Relaxed point defects in Sr3Mg4Sn4 (Immm)

Each is one defect in a periodic cell, named by the atoms that it adds and removes. Nearby atoms may have rearranged, and its site needn't be the most stable one. Unless it was free, the lattice is the bulk crystal's, which may come from another functional.

One Sr vacancy (Mg20Sn20Sr14), relaxed in r2SCAN:
54
Lattice="9.8347 7.8301 0 2.4587 11.7451 8.1101 -2.4587 -11.7451 8.1101" pbc="T T T"
Sr 4.917 3.895 1.971
Mg 2.467 1.534 2.839
Mg 7.372 6.268 2.79
Sn 4.942 0.002 3.461
Sn 4.909 7.813 3.535
Sn 9.81 7.829 3.461
Sn 7.376 3.915 4.595
Sn 2.462 3.978 4.562
Mg -0.027 -5.411 5.342
Mg 4.945 5.411 5.342
Mg 4.891 10.202 5.304
Mg 9.806 13.238 5.342
Mg 0.209 -2.205 5.371
Mg 4.67 -2.186 5.372
Mg 4.708 2.205 5.371
Mg 10.082 10.017 5.372
Sr 7.368 -0.013 6.149
Sr 7.384 7.843 6.149
Sr 2.453 7.796 6.156
Sn 0.011 -9.297 8.114
Sn 0.003 -6.366 8.107
Sr 2.451 -3.896 8.106
Sn -0.037 -1.459 8.136
Sn 4.937 -1.451 8.122
Sn 4.955 1.459 8.136
Sr 2.467 3.896 8.106
Sr 7.376 3.915 8.108
Sn 4.915 6.366 8.107
Sn 4.906 9.297 8.114
Sn 9.815 9.281 8.122
Sr 7.384 11.734 8.091
Sn 9.839 14.192 8.112
Sn 9.831 17.128 8.112
Sr 2.459 0 9.945
Sr 7.391 -0.039 10.088
Sr 2.459 7.85 10.081
Sr 7.361 7.869 10.088
Mg -0.009 -5.443 10.872
Mg 4.9 -2.375 10.873
Mg -0.005 -2.33 10.917
Mg 4.923 2.33 10.917
Mg 4.927 5.443 10.872
Mg 4.909 10.211 10.949
Mg 9.852 10.205 10.873
Mg 9.839 13.307 10.9
Sn 2.467 3.932 11.645
Sn 7.376 3.915 11.669
Sn 4.935 -0.055 12.701
Sn 4.914 7.767 12.672
Sn 9.817 7.885 12.701
Mg 2.485 1.543 13.414
Mg 7.405 6.337 13.452
Sr 4.923 3.949 14.266
Sr 9.827 7.841 16.201

One Mg vacancy (Mg19Sn20Sr15), relaxed in r2SCAN:
54
Lattice="9.8347 7.8301 0 2.4587 11.7451 8.1101 -2.4587 -11.7451 8.1101" pbc="T T T"
Sr 4.931 3.903 1.951
Mg 2.449 1.568 2.777
Mg 7.409 6.282 2.765
Sn 0 -0.017 3.458
Sn 4.907 0.026 3.544
Sn 4.936 7.868 3.497
Sn 2.537 3.919 4.592
Sn 7.418 3.912 4.575
Mg 0.03 -5.449 5.338
Mg 0.013 -2.313 5.299
Mg 4.852 -2.333 5.331
Mg 4.952 2.414 5.333
Mg 4.997 5.512 5.281
Mg 4.879 10.207 5.313
Mg 9.842 12.967 5.432
Sr 2.315 0.286 6.105
Sr 2.44 7.76 6.141
Sr 7.534 8.103 6.09
Sr 7.373 0.019 6.174
Sn -0.018 -9.297 8.099
Sn 0.006 -6.368 8.116
Sr 2.448 -3.899 8.088
Sn -0.001 -1.413 8.103
Sn 4.883 -1.43 8.089
Sn 4.923 1.486 8.12
Sr 2.487 3.936 8.123
Sr 7.408 3.935 8.113
Sn 4.974 6.38 8.075
Sn 4.934 9.294 8.086
Sr 7.369 11.749 8.121
Sn 9.843 14.161 8.124
Sn 9.82 17.098 8.087
Sn 9.844 9.377 8.181
Sr 2.474 7.851 10.049
Sr 2.437 -0.002 10.072
Sr 7.387 7.867 10.059
Sr 7.377 -0.026 10.153
Mg 0.05 -5.494 10.908
Mg -0.035 -2.381 10.885
Mg 4.918 -2.345 10.865
Mg 4.889 2.33 10.92
Mg 4.962 5.447 10.873
Mg 4.887 10.206 10.882
Mg 9.831 10.184 10.946
Mg 9.85 13.296 10.902
Sn 7.382 3.819 11.676
Sn 2.462 3.948 11.651
Sn 4.861 -0.017 12.704
Sn 4.921 7.819 12.667
Sn 9.788 7.808 12.719
Mg 2.44 1.541 13.403
Mg 7.36 6.252 13.415
Sr 4.94 3.834 14.252
Sr 9.811 7.813 16.213

One Sn vacancy (Mg20Sn19Sr15), relaxed in r2SCAN:
54
Lattice="9.8347 7.8301 0 2.4587 11.7451 8.1101 -2.4587 -11.7451 8.1101" pbc="T T T"
Sr 0.013 0.012 0
Sr 4.921 3.926 1.921
Mg 2.45 1.544 2.78
Mg 7.377 6.28 2.792
Sn 4.917 -0.011 3.53
Sn 0.002 -0.005 3.582
Sn 4.923 7.817 3.552
Sn 2.452 3.909 4.581
Sn 7.368 3.9 4.561
Mg -0.005 -5.462 5.341
Mg 4.917 -2.373 5.33
Mg 4.903 2.365 5.323
Mg 4.927 5.462 5.335
Mg 4.931 10.187 5.32
Mg 9.835 10.243 5.314
Mg 9.831 13.295 5.349
Mg -0.005 -2.425 5.404
Sr 2.403 -0.03 6.188
Sr 7.361 0.012 6.201
Sr 2.47 7.847 6.174
Sr 7.424 7.805 6.186
Sn 0.01 -9.33 8.11
Sn -0.02 -6.368 8.11
Sr 2.415 -3.909 8.11
Sn -0.006 -1.499 8.11
Sn 4.911 -1.48 8.11
Sn 4.806 1.481 8.11
Sr 7.403 3.923 8.11
Sr 2.45 4.002 8.11
Sn 4.911 6.364 8.11
Sn 5.023 9.321 8.11
Sr 7.386 11.826 8.11
Sn 9.839 14.208 8.11
Sn 9.856 17.173 8.11
Sr 2.403 -0.03 10.032
Sr 7.361 0.012 10.02
Sr 2.47 7.847 10.046
Sr 7.424 7.805 10.034
Mg -0.005 -2.425 10.816
Mg -0.005 -5.462 10.879
Mg 4.917 -2.373 10.89
Mg 4.903 2.365 10.897
Mg 4.927 5.462 10.886
Mg 4.931 10.187 10.9
Mg 9.835 10.243 10.907
Mg 9.831 13.295 10.871
Sn 2.452 3.909 11.639
Sn 7.368 3.9 11.659
Sn 0.002 -0.005 12.638
Sn 4.917 -0.011 12.691
Sn 4.923 7.817 12.668
Mg 2.45 1.544 13.44
Mg 7.377 6.28 13.429
Sr 4.921 3.926 14.299
